Relaxed structures from a DFT study of gaseous P2; name: diphosphorus

They can include metastable forms and fragments. An ion may have rearranged or come apart. Learned potentials proposed many of the starting structures.

The neutral form of the molecule with SMILES P#P (2 P atoms, singlet), relaxed in ωB97X-D3(BJ):
2
pbc="F F F"
P 0.925 0.112 -0.027
P -0.925 -0.112 0.027

The cation of the molecule with SMILES P#P (2 P atoms, charge +1, doublet), relaxed in ωB97X-D3(BJ):
2
pbc="F F F"
P 0.965 0.116 -0.022
P -0.965 -0.116 0.022

The anion of the molecule with SMILES P#P (2 P atoms, charge -1, doublet), relaxed in ωB97X-D3(BJ):
2
pbc="F F F"
P 0.968 0.116 -0.022
P -0.968 -0.116 0.022
